Relaxed structures: Rh6SnSb

In Rh6SnSb, every Rh atom was replaced by Cu, Pt or Au. Each began in the structure of Rh6SnSb, and the atoms and the lattice relaxed within its symmetry.

Rh6SnSb (Fm-3m), relaxed in TPSS (VASP):
{"group": "Fm-3m", "cell": {"a": 7.851}, "sites": [["Rh", "24d", 0, 0.25, 0.25], ["Sb", "4b", 0, 0, 0.5], ["Sn", "4a", 0, 0, 0]]}

Rh6SnSb (Fm-3m), relaxed in mBEEF (VASP):
{"group": "Fm-3m", "cell": {"a": 7.802}, "sites": [["Rh", "24d", 0, 0.25, 0.25], ["Sb", "4b", 0, 0, 0.5], ["Sn", "4a", 0, 0, 0]]}

Cu6SnSb (Fm-3m), relaxed in PBEsol (our DFT code):
{"group": "Fm-3m", "cell": {"a": 7.653}, "sites": [["Cu", "24d", 0, 0.25, 0.25], ["Sb", "4b", 0, 0, 0.5], ["Sn", "4a", 0, 0, 0]]}

Cu6SnSb (Fm-3m), relaxed in TPSS (VASP):
{"group": "Fm-3m", "cell": {"a": 7.681}, "sites": [["Cu", "24d", 0, 0.25, 0.25], ["Sb", "4b", 0, 0, 0.5], ["Sn", "4a", 0, 0, 0]]}

Cu6SnSb (Fm-3m), relaxed in mBEEF (VASP):
{"group": "Fm-3m", "cell": {"a": 7.665}, "sites": [["Cu", "24d", 0, 0.25, 0.25], ["Sb", "4b", 0, 0, 0.5], ["Sn", "4a", 0, 0, 0]]}

Pt6SnSb (Fm-3m), unstable to distortion according to a learned potential, relaxed in PBEsol (our DFT code):
{"group": "Fm-3m", "cell": {"a": 8.039}, "sites": [["Pt", "24d", 0, 0.25, 0.25], ["Sb", "4b", 0, 0, 0.5], ["Sn", "4a", 0, 0, 0]]}

Pt6SnSb (Fm-3m), unstable to distortion according to a learned potential, relaxed in TPSS (VASP):
{"group": "Fm-3m", "cell": {"a": 8.083}, "sites": [["Pt", "24d", 0, 0.25, 0.25], ["Sb", "4b", 0, 0, 0.5], ["Sn", "4a", 0, 0, 0]]}

Pt6SnSb (Fm-3m), unstable to distortion according to a learned potential, relaxed in mBEEF (VASP):
{"group": "Fm-3m", "cell": {"a": 7.972}, "sites": [["Pt", "24d", 0, 0.25, 0.25], ["Sb", "4b", 0, 0, 0.5], ["Sn", "4a", 0, 0, 0]]}

Au6SnSb (Fm-3m), relaxed in PBEsol (our DFT code):
{"group": "Fm-3m", "cell": {"a": 8.429}, "sites": [["Au", "24d", 0, 0.25, 0.25], ["Sb", "4b", 0, 0, 0.5], ["Sn", "4a", 0, 0, 0]]}

Au6SnSb (Fm-3m), relaxed in TPSS (VASP):
{"group": "Fm-3m", "cell": {"a": 8.492}, "sites": [["Au", "24d", 0, 0.25, 0.25], ["Sb", "4b", 0, 0, 0.5], ["Sn", "4a", 0, 0, 0]]}

Au6SnSb (Fm-3m), relaxed in mBEEF (VASP):
{"group": "Fm-3m", "cell": {"a": 8.412}, "sites": [["Au", "24d", 0, 0.25, 0.25], ["Sb", "4b", 0, 0, 0.5], ["Sn", "4a", 0, 0, 0]]}

Cu6SnSb (Fm-3m), held on the lattice of Rh6SnSb, relaxed in r2SCAN (our DFT code):
{"group": "Fm-3m", "cell": {"a": 7.851}, "sites": [["Cu", "24d", 0, 0.25, 0.25], ["Sb", "4b", 0, 0, 0.5], ["Sn", "4a", 0, 0, 0]]}

Cu6SnSb (Fm-3m), held on the lattice of Rh6SnSb, relaxed in PBEsol (our DFT code):
{"group": "Fm-3m", "cell": {"a": 7.811}, "sites": [["Cu", "24d", 0, 0.25, 0.25], ["Sb", "4b", 0, 0, 0.5], ["Sn", "4a", 0, 0, 0]]}

Cu6SnSb (Fm-3m), held on the lattice of Rh6SnSb, relaxed in TPSS (VASP):
{"group": "Fm-3m", "cell": {"a": 7.851}, "sites": [["Cu", "24d", 0, 0.25, 0.25], ["Sb", "4b", 0, 0, 0.5], ["Sn", "4a", 0, 0, 0]]}

Cu6SnSb (Fm-3m), held on the lattice of Rh6SnSb, relaxed in mBEEF (VASP):
{"group": "Fm-3m", "cell": {"a": 7.802}, "sites": [["Cu", "24d", 0, 0.25, 0.25], ["Sb", "4b", 0, 0, 0.5], ["Sn", "4a", 0, 0, 0]]}
